Relaxed surfaces of Sc3MoO6 (R-3)

Miller indices refer to the conventional cell with roughly a = 9.0 Å, c = 10.6 Å. A slab's termination, or an adsorbate's site, needn't be the most stable one. Unless it was free, the lattice is the bulk crystal's, which may come from another functional.

A (12-32) slab (16 Mo, 96 O and 48 Sc atoms), relaxed in r2SCAN+U:
160
Lattice="8.694 0 0 -0.4473 21.7432 0 0 0 24.7919" pbc="T T F"
Sc 0.904 2.428 7.758
Sc 0.68 13.3 7.758
O 0.514 0.564 7.894
O 5.538 3.395 7.862
O 0.29 11.435 7.894
O 5.314 14.266 7.862
O 8.245 5.934 8.057
Sc 7.03 7.616 8.14
O 8.021 16.806 8.057
Sc 6.807 18.487 8.14
O 2.206 8.181 8.239
O 5.43 8.78 8.212
O 1.982 19.053 8.239
O 5.207 19.651 8.212
Mo 4.45 1.92 8.636
O 2.534 2.89 8.551
Mo 3.987 7.257 8.595
Mo 4.226 12.792 8.636
O 2.311 13.762 8.551
Mo 3.764 18.128 8.595
Sc 6.834 4.501 8.721
Sc 1.413 9.965 8.725
Sc 6.61 15.372 8.721
Sc 1.189 20.836 8.725
O 6.031 0.651 8.869
O 5.807 11.522 8.869
O 2.784 5.664 8.951
O 5.832 6.281 9.047
O 2.56 16.536 8.951
O 5.609 17.153 9.047
O 8.265 2.893 9.083
O 8.44 8.538 9.113
O 8.041 13.765 9.083
O 8.216 19.41 9.113
O 3.331 0.078 9.23
O 3.107 10.95 9.23
Sc 1.091 6.705 9.266
Sc 0.867 17.577 9.266
Sc 7.748 0.845 9.717
Sc 7.524 11.716 9.717
Sc 4.894 9.929 9.854
Sc 4.67 20.801 9.854
Sc 2.754 4.109 10.276
Sc 2.53 14.98 10.276
O 4.37 7.869 10.489
O 0.657 10.755 10.511
O 4.146 18.74 10.489
O 0.434 21.626 10.511
O 4.122 2.294 10.629
O 3.899 13.165 10.629
O 6.641 4.458 10.778
O 0.99 5.199 10.772
O 6.418 15.329 10.778
O 0.766 16.071 10.772
O 6.648 10.183 11.018
O 6.424 21.054 11.018
Mo 8.493 3.547 11.134
Sc 5.657 6.311 11.137
Mo 8.269 14.419 11.134
Sc 5.434 17.182 11.137
Sc 2.602 0.859 11.154
O 1.407 7.757 11.233
Mo 8.377 8.979 11.177
Sc 2.378 11.731 11.154
O 1.184 18.628 11.233
Mo 8.154 19.85 11.177
O 7.24 1.896 11.46
O 1.655 2.69 11.522
O 7.016 12.768 11.46
O 1.431 13.562 11.522
O 4.166 4.862 11.571
O 3.943 15.733 11.571
O 3.671 10.148 11.693
O 3.448 21.02 11.693
O 7.424 7.179 11.797
O 7.2 18.05 11.797
Sc 5.511 3.107 11.909
Sc 5.287 13.979 11.909
Sc 3.148 8.145 12.224
Sc 2.925 19.017 12.224
Sc 0.527 6.194 12.569
Sc 0.304 17.066 12.569
Sc 7.082 0.361 12.884
Sc 6.859 11.232 12.884
O 4.946 7.162 12.994
O 4.722 18.033 12.994
O 0.004 4.191 13.099
O -0.219 15.063 13.099
O 8.203 9.478 13.221
O 7.98 20.349 13.221
O 2.245 0.777 13.27
O 5.354 1.571 13.331
O 2.021 11.649 13.27
O 5.131 12.443 13.331
Sc 1.298 2.609 13.638
Mo 3.994 5.361 13.616
O 2.269 6.582 13.558
Sc 1.075 13.48 13.638
Mo 3.77 16.233 13.616
O 2.045 17.454 13.558
Sc 6.712 8.029 13.655
Mo 3.877 10.792 13.658
Sc 6.488 18.901 13.655
Mo 3.653 21.664 13.658
O 5.722 4.156 13.775
O 5.498 15.027 13.775
O 2.686 9.14 14.021
O 5.729 9.882 14.015
O 2.463 20.012 14.021
O 5.505 20.754 14.015
O 8.472 1.173 14.164
O 8.248 12.044 14.164
O 3.018 3.586 14.28
O 8 6.471 14.302
O 2.795 14.457 14.28
O 7.776 17.342 14.302
Sc 0.922 10.231 14.516
Sc 0.698 21.102 14.516
Sc 7.475 4.41 14.937
Sc 7.252 15.281 14.937
Sc 4.845 2.623 15.075
Sc 4.622 13.495 15.075
Sc 2.585 7.634 15.527
Sc 2.361 18.506 15.527
O 0.569 3.39 15.562
O 0.345 14.261 15.562
O 4.331 0.573 15.711
O 3.929 5.802 15.679
O 6.536 8.056 15.744
O 4.107 11.445 15.711
O 3.705 16.673 15.679
O 6.312 18.928 15.744
O 0.891 8.675 15.839
O 0.667 19.546 15.839
O 6.563 2.815 15.923
O 6.339 13.687 15.923
Sc 2.263 4.375 16.067
Sc 5.537 9.838 16.072
Sc 2.039 15.247 16.067
Sc 5.314 20.71 16.072
O 1.366 0.577 16.243
Mo 8.145 1.548 16.157
Mo 8.381 7.082 16.197
O 1.143 11.448 16.243
Mo 7.922 12.42 16.157
Mo 8.158 17.954 16.197
O 6.939 5.559 16.579
O 1.47 6.158 16.553
O 6.716 16.43 16.579
O 1.246 17.03 16.553
Sc 5.339 6.723 16.653
O 4.125 8.404 16.736
Sc 5.115 17.595 16.653
O 3.901 19.276 16.736
O 7.061 0.069 16.929
O 3.387 2.904 16.897
O 6.837 10.941 16.929
O 3.163 13.775 16.897
Sc 2.996 1.039 17.034
Sc 2.773 11.911 17.034

A (01-12) slab (12 Mo, 72 O and 36 Sc atoms), relaxed in r2SCAN+U with the first 54 atoms held:
120
Lattice="8.9149 0 0 0 12.4524 0 0 0 28.6948" pbc="T T F"
Sc 3.093 3.712 11.668
Sc 3.093 9.938 11.668
O 7.066 2.817 11.794
O 7.066 9.043 11.794
O 2.908 5.772 12.108
O 2.908 11.998 12.108
Sc 0.825 6.074 12.218
Sc 0.825 12.3 12.218
Sc 6.647 4.893 12.472
Sc 6.647 11.119 12.472
O 1.067 3.937 12.556
O 1.067 10.163 12.556
O 5.415 0.394 12.686
O 5.415 6.621 12.686
O 7.958 0.074 13.334
O 7.958 6.3 13.334
Sc 6.725 1.802 13.548
O 3.391 2.758 13.463
Sc 6.725 8.028 13.548
O 3.391 8.984 13.463
Sc 3.632 0.621 13.802
Sc 3.632 6.847 13.802
O 1.55 0.923 13.911
O 1.55 7.149 13.911
O 6.306 3.878 14.225
O 6.306 10.104 14.225
Sc 1.365 2.983 14.352
Sc 1.365 9.209 14.352
O 8.322 2.293 14.844
O 8.322 8.519 14.844
O 5.239 1.446 15.099
O 5.239 7.672 15.099
Mo 0 0.312 15.182
Mo 4.457 3.425 15.182
Mo 0 6.539 15.182
Mo 4.457 9.652 15.182
O 3.675 5.405 15.265
O 3.675 11.631 15.265
O 0.593 4.558 15.52
O 0.593 10.784 15.52
Sc 7.55 3.868 16.012
Sc 7.55 10.094 16.012
O 2.609 2.973 16.138
O 2.609 9.199 16.138
O 7.365 5.928 16.452
O 7.365 12.154 16.452
Sc 5.283 0.004 16.562
Sc 5.283 6.23 16.562
Sc 2.19 5.049 16.816
Sc 2.19 11.275 16.816
O 5.524 4.093 16.901
O 5.524 10.319 16.901
O 0.957 0.551 17.03
O 0.957 6.777 17.03
O 2.449 3 7.64
O 2.449 9.226 7.64
O 0.781 0.134 8.312
Sc 2.057 4.771 8.344
O 0.781 6.36 8.312
Sc 2.057 10.997 8.344
Sc 2.21 1.726 9.049
Sc 2.21 7.952 9.049
O 3.374 6.107 9.126
O 3.374 12.333 9.126
O 7.724 2.582 9.233
O 7.724 8.808 9.233
Sc 8.191 0.559 9.52
Sc 8.191 6.786 9.52
O 6.091 0.66 9.94
O 6.091 6.887 9.94
O 1.811 3.767 10.033
O 1.811 9.993 10.033
Sc 5.929 2.714 10.126
Sc 5.929 8.94 10.126
O 3.866 2.115 10.442
O 3.866 8.341 10.442
Mo 4.428 0.133 10.726
Mo 4.427 6.359 10.726
O 0.77 1.301 10.762
O 0.77 7.527 10.762
Mo 8.889 3.278 10.857
Mo 8.889 9.504 10.857
O 8.158 5.251 10.954
O 8.158 11.477 10.954
O 5.063 4.404 11.101
O 5.063 10.631 11.101
O 3.537 0.227 17.728
O 3.537 6.453 17.728
O 7.765 2.922 17.837
O 7.765 9.149 17.837
Sc 2.25 1.952 17.921
Sc 2.25 8.178 17.921
Sc 8.079 0.761 18.17
Sc 8.079 6.987 18.17
O 5.999 1.049 18.291
O 5.999 7.275 18.291
O 1.913 4.022 18.514
O 1.913 10.248 18.514
Sc 5.733 3.15 18.647
Sc 5.733 9.376 18.647
O 3.828 2.333 19.286
O 3.828 8.559 19.286
Mo 4.464 0.325 19.54
O 0.784 1.59 19.458
Mo 4.464 6.551 19.539
O 0.784 7.816 19.458
Mo 8.782 3.513 19.627
O 8.287 5.569 19.568
Mo 8.782 9.739 19.627
O 8.287 11.795 19.568
O 4.975 4.592 19.853
O 4.975 10.819 19.853
Sc 2.979 4.009 20.224
Sc 2.979 10.235 20.224
O 2.847 6.042 20.648
O 2.847 12.268 20.648
Sc 0.887 6.162 20.715
Sc 0.887 12.388 20.715
O 1.152 4.187 21.166
O 1.152 10.413 21.166

A (10-11) slab (8 Mo, 48 O and 24 Sc atoms, net moment 2 μB), relaxed in r2SCAN+U with the first 30 atoms held:
80
Lattice="8.694 0 0 0 8.9149 0 0 0 26.8302" pbc="T T F"
O 4.39 3.865 11.433
O 0.043 8.322 11.433
O 1.406 3.391 11.948
O 5.753 7.848 11.948
Sc 0.51 1.365 12.14
O 7.419 2.609 12.066
Sc 4.857 5.822 12.14
O 3.072 7.066 12.066
Mo 4.012 0 12.553
Mo 8.359 4.457 12.553
O 4.951 1.849 13.039
Sc 3.166 3.093 12.965
O 0.604 6.306 13.039
Sc 7.513 7.55 12.965
O 2.27 1.067 13.158
O 6.617 5.524 13.158
O 7.98 0.593 13.672
O 3.633 5.05 13.672
Sc 6.667 2.19 14.117
Sc 2.32 6.647 14.117
O 8.205 3.675 14.528
O 3.857 8.133 14.528
O 2.652 2.908 15.008
O 6.999 7.365 15.008
Sc 2.532 0.825 15.306
Sc 6.879 5.283 15.306
O 5.755 3.5 15.492
O 1.408 7.958 15.492
Mo 8.247 0 15.664
Mo 3.9 4.457 15.664
O 4.077 5.361 7.521
O 8.509 0.867 7.671
Sc 2.953 6.737 8.085
Sc 7.266 2.333 8.153
O 8.439 3.875 8.371
O 4.1 8.347 8.377
O 2.866 2.803 8.875
O 7.32 7.333 8.967
Sc 2.812 0.857 9.227
O 1.627 7.969 9.246
O 6.024 3.516 9.27
Mo 4.138 4.416 9.337
Sc 7.162 5.319 9.257
Mo 8.476 8.872 9.331
O 6.672 0.991 9.618
O 2.318 5.443 9.623
Sc 1.235 3.631 9.77
Sc 5.528 8.109 9.794
O 0.924 1.517 10.112
O 5.329 6.023 10.088
O 4.205 0.818 10.642
O 8.54 5.28 10.647
Sc 5.691 2.301 11.023
Sc 1.369 6.742 10.996
O 2.048 5.428 15.844
O 6.426 0.98 15.855
Sc 0.942 3.67 15.97
Sc 5.245 8.187 16.007
O 0.79 1.582 16.249
O 5.143 6.044 16.24
O 3.958 0.865 16.695
O 8.278 5.231 16.801
Sc 5.503 2.222 17.328
Sc 1.215 6.714 17.335
O 4.134 3.926 17.728
O 8.476 8.388 17.746
O 1.174 3.439 18.114
O 5.546 7.884 18.138
Sc 0.343 1.453 18.191
Sc 4.681 5.911 18.175
O 7.29 2.463 18.343
O 2.94 6.876 18.304
Mo 8.011 4.411 18.644
Sc 2.973 2.823 19.018
Sc 7.303 7.323 19.041
Mo 3.723 8.796 18.954
O 0.219 6.213 19.131
O 4.597 1.787 19.17
O 6.356 5.55 19.244
O 1.966 1.13 19.309
